Relaxed structures from a DFT study of interstitial F in amorphous In-Ga-Zn oxide (In:Ga:Zn = 1:1:2)

They can include metastable forms and reference structures, such as a clean host or a free molecule. Learned potentials proposed many of the starting structures, and made any amorphous part.

A periodic cell (FGa18In18O90Zn36, charge -1), relaxed in r2SCAN:
163
Lattice="12.7258 0 0 0 12.7258 0 0 0 12.7258" pbc="T T T"
Zn 6.261 10.171 0.044
In 6.509 5.915 0.128
In 3.497 2.232 0.165
Zn 10.778 7.139 0.215
O 9.985 12.165 0.219
O 4.387 4.092 0.319
Ga 0.617 8.776 0.345
O 12.461 0.982 0.364
O 9.903 2.402 0.379
Zn 0.744 5.561 0.645
O 7.526 7.741 0.601
O 2.314 8.454 0.845
O 12.334 10.297 0.79
Ga 8.303 3.098 1.007
O 12.555 7.278 1.112
In 0.953 12.101 1.112
O 6.969 1.824 1.186
O 12.251 4.216 1.273
O 2.191 1.243 1.447
Zn 3.598 9.74 1.512
Zn 8.53 11.571 1.462
Zn 10.802 0.858 1.582
O 9.48 9.718 1.632
O 2.534 5.526 1.663
Zn 0.461 2.519 1.761
O 5.644 9.819 1.882
O 10.111 6.759 2.036
Ga 8.773 8.041 1.991
O 5.598 5.892 2.059
Ga 4.194 4.679 2.196
Zn 10.676 4.786 2.383
O 2.446 11.054 2.394
O 8.893 3.964 2.516
Zn 2.405 7.311 2.463
O 4.436 2.812 2.725
In 11.161 10.565 2.666
Zn 3.144 0.15 2.82
O 4.989 0.016 2.895
In 5.765 7.821 2.888
O 10.001 12.263 2.873
Zn 6.07 1.591 2.952
O 11.706 1.94 2.965
O 12.72 12.036 3.006
Zn 11.932 7.198 3.081
O 7.53 11.799 3.144
O 3.794 8.389 3.225
Ga 5.84 11.156 3.201
O 7.747 7.923 3.493
O 1.462 2.933 3.566
O 11.805 8.973 3.785
O 11.735 5.35 3.958
O 1.213 6.98 4.003
Ga 3.247 2.966 4.123
O 3.468 4.847 4.093
Zn 0.353 1.124 4.218
Ga 8.094 3.787 4.156
In 1.086 4.896 4.234
In 1.22 10.823 4.237
Ga 8.858 12.193 4.341
O 7.281 2.133 4.382
Zn 10.719 2.469 4.47
O 2.111 0.101 4.562
O 5.466 10.374 4.779
O 6.938 4.98 4.866
O 5.58 7.392 5.073
F 9.541 10.537 5.099
O 9.612 0.954 5.221
O 9.573 3.771 5.255
In 4.097 8.898 5.33
Zn 4.419 5.882 5.444
In 7.665 6.894 5.352
O 2.071 9.417 5.488
Zn 10.605 5.417 5.575
O 12.39 10.875 5.661
O 12.183 1.934 5.848
O 3.358 2.312 5.808
O 9.761 7.147 5.802
Ga 1.448 7.642 5.762
In 11.282 9.064 5.83
Ga 2.995 0.512 6.13
Ga 7.95 1.427 6.072
O 7.755 12.248 6.066
O 1.33 4.611 6.263
Zn 6.434 3.954 6.541
O 3.065 7.119 6.497
Zn 5.953 11.212 6.455
O 12.543 7.524 6.551
O 4.633 12.624 6.694
Zn 10.809 1.049 6.848
Zn 0.02 3.372 7.038
O 4.824 4.855 7.016
O 6.579 2.107 7.098
O 4.502 9.707 7.28
Zn 0.201 11.582 7.333
In 2.996 3.81 7.363
O 11.106 4.545 7.39
O 7.454 7.383 7.413
In 9 11.036 7.359
O 1.892 12.647 7.466
O 7.953 4.736 7.55
O 10.205 9.397 7.608
O 9.179 1.923 7.748
Zn 9.322 7.673 7.734
O 11.05 12.163 7.819
Zn 6.085 8.669 7.878
O 7.085 10.306 7.854
Ga 5.344 1.03 7.964
Ga 9.458 3.79 7.978
Zn 12.029 6.276 7.974
Zn 3.479 6.734 8.414
In 2.916 10.302 8.375
O 1.281 2.875 8.466
O 4.008 2.131 8.557
O 0.896 10.271 8.62
In 6.733 5.835 8.884
O 5.281 7.33 9.059
O 6.31 0.133 9.216
Zn 8.049 1.035 9.201
O 3.172 4.95 9.209
O 0.637 6.058 9.229
O 10.522 7.055 9.174
In 2.263 1.094 9.276
O 8.828 11.89 9.357
Ga 10.653 12.139 9.622
O 2.936 8.441 9.667
Zn 6.974 11.072 9.694
O 9.378 4.06 9.833
O 3.356 11.876 9.773
Zn 4.343 3.55 10.028
O 6.092 4.215 10.044
In 1.3 4.283 10.148
O 0.582 0.246 10.195
Zn 11.193 8.668 10.153
Ga 9.691 5.816 10.361
Zn 1.409 7.352 10.385
O 10.709 1.019 10.476
O 7.983 6.554 10.509
O 11.318 10.683 10.51
In 0.72 10.853 10.59
Zn 7.702 3.53 10.785
In 4.727 8.464 10.799
O 2.795 2.615 10.948
O 6.708 9.5 10.867
O 7.686 1.57 11.164
O 12.557 3.19 11.186
O 0.315 8.753 11.208
Ga 12.361 1.391 11.268
Zn 8.133 8.269 11.46
Ga 3.708 11.754 11.568
O 1.669 5.787 11.685
O 10.704 5.605 11.836
O 10.04 8.571 11.773
Zn 9.387 0.896 11.876
O 4.871 6.87 12.068
O 4.383 10.139 12.137
O 4.658 0.543 12.239
O 1.966 11.443 12.156
Zn 11.137 3.808 12.346
Ga 6.52 0.744 12.438
Zn 10.529 10.381 12.436
O 7.776 4.374 12.549
Zn 3.395 5.738 12.46
O 7.203 11.817 12.722

A periodic cell (FGa18In18O90Zn36, charge -1), relaxed in HSE06:
163
Lattice="12.7258 0 0 0 12.7258 0 0 0 12.7258" pbc="T T T"
Zn 6.236 10.19 0.044
O 7.191 11.822 0.012
In 3.475 2.21 0.119
In 6.524 5.929 0.179
Zn 10.777 7.131 0.218
O 9.976 12.166 0.215
O 4.361 4.046 0.346
Ga 0.619 8.78 0.348
O 12.468 0.968 0.362
O 9.898 2.409 0.378
Zn 0.756 5.57 0.649
O 7.546 7.732 0.607
O 12.338 10.296 0.793
O 2.304 8.467 0.869
Ga 8.301 3.098 1.008
O 12.556 7.282 1.107
In 0.96 12.101 1.115
O 6.97 1.826 1.183
O 12.251 4.22 1.266
O 2.196 1.257 1.434
Zn 3.592 9.734 1.548
Zn 8.536 11.564 1.465
Zn 10.812 0.848 1.581
O 9.486 9.716 1.641
O 2.546 5.534 1.653
Zn 0.454 2.524 1.765
O 5.636 9.813 1.89
O 10.107 6.764 2.035
Ga 8.776 8.048 2.005
O 5.575 5.899 2.067
Ga 4.183 4.665 2.201
Zn 10.673 4.792 2.381
O 2.452 11.078 2.394
O 8.885 3.965 2.514
Zn 2.407 7.304 2.472
In 11.166 10.562 2.663
Zn 3.156 0.169 2.809
O 4.448 2.83 2.784
O 4.999 0.013 2.895
In 5.761 7.817 2.911
O 10.005 12.253 2.869
Zn 6.064 1.6 2.952
O 11.714 1.931 2.97
O 12.723 12.017 2.995
Zn 11.921 7.201 3.082
O 3.803 8.377 3.233
Ga 5.844 11.156 3.202
O 7.536 11.784 3.15
O 7.736 7.905 3.492
O 1.461 2.954 3.573
O 11.752 8.969 3.793
O 11.733 5.346 3.956
O 1.199 6.973 4.001
Ga 3.238 2.995 4.146
O 3.438 4.87 4.089
Zn 0.37 1.162 4.236
Ga 8.091 3.787 4.156
In 1.237 10.862 4.237
In 1.068 4.901 4.251
Ga 8.862 12.189 4.334
O 7.289 2.134 4.378
Zn 10.713 2.444 4.476
O 2.117 0.123 4.558
O 5.456 10.378 4.778
O 6.948 4.983 4.872
O 5.58 7.402 5.085
F 9.548 10.558 5.096
O 9.6 0.943 5.223
O 9.569 3.76 5.242
In 4.095 8.908 5.327
Zn 4.397 5.9 5.438
In 7.663 6.887 5.355
O 2.079 9.415 5.424
Zn 10.592 5.403 5.569
Ga 1.445 7.663 5.741
O 12.43 10.869 5.669
O 3.34 2.326 5.816
O 9.745 7.124 5.794
In 11.302 9.089 5.832
O 12.165 1.934 5.859
Ga 2.986 0.531 6.137
Ga 7.941 1.425 6.063
O 7.753 12.248 6.072
O 1.314 4.606 6.265
O 3.054 7.141 6.489
Zn 5.942 11.221 6.451
Zn 6.413 3.967 6.555
O 12.552 7.55 6.552
O 4.616 12.629 6.695
Zn 10.788 1.038 6.852
Zn 0.006 3.37 7.048
O 4.779 4.844 6.989
O 6.568 2.105 7.079
O 4.49 9.692 7.279
Zn 0.227 11.593 7.341
In 2.97 3.806 7.361
O 11.092 4.55 7.392
O 7.464 7.378 7.407
In 8.979 11.034 7.353
O 1.851 0.009 7.455
O 7.94 4.733 7.557
O 10.183 9.41 7.559
O 9.167 1.928 7.746
Zn 9.34 7.672 7.71
O 7.074 10.305 7.846
O 11.059 12.158 7.82
Zn 6.091 8.657 7.853
Ga 5.341 1.034 7.954
Ga 9.446 3.792 7.977
Zn 12.043 6.283 7.968
Zn 3.519 6.713 8.391
In 2.953 10.236 8.447
O 4 2.123 8.548
O 1.274 2.889 8.475
O 0.943 10.29 8.633
In 6.772 5.85 8.904
O 5.306 7.323 9.058
O 6.307 0.13 9.198
Zn 8.044 1.023 9.2
O 3.155 4.948 9.193
O 10.532 7.069 9.168
In 2.255 1.103 9.263
O 0.607 6.049 9.262
O 8.832 11.88 9.343
Ga 10.653 12.125 9.612
O 2.97 8.408 9.689
Zn 6.973 11.064 9.682
O 9.369 4.072 9.826
O 3.352 11.86 9.769
Zn 4.346 3.558 9.984
O 6.101 4.213 10.005
In 1.296 4.282 10.147
O 0.605 0.251 10.209
Zn 11.219 8.652 10.187
Ga 9.711 5.821 10.346
Zn 1.424 7.334 10.4
O 10.72 0.996 10.477
O 8.013 6.565 10.497
O 11.334 10.683 10.504
In 0.723 10.867 10.591
Zn 7.691 3.542 10.795
In 4.76 8.431 10.811
O 2.797 2.612 10.925
O 6.71 9.494 10.873
O 7.681 1.569 11.164
O 12.566 3.175 11.183
O 0.339 8.759 11.21
Ga 12.366 1.381 11.27
Zn 8.143 8.266 11.468
Ga 3.704 11.741 11.561
O 1.689 5.765 11.686
O 10.697 5.603 11.833
O 10.05 8.578 11.784
Zn 9.394 0.908 11.874
O 4.899 6.828 12.052
O 4.38 10.124 12.109
O 4.656 0.533 12.227
O 1.962 11.446 12.157
Zn 11.151 3.809 12.337
Ga 6.519 0.746 12.443
Zn 10.545 10.39 12.437
Zn 3.414 5.708 12.467
O 7.742 4.372 12.564
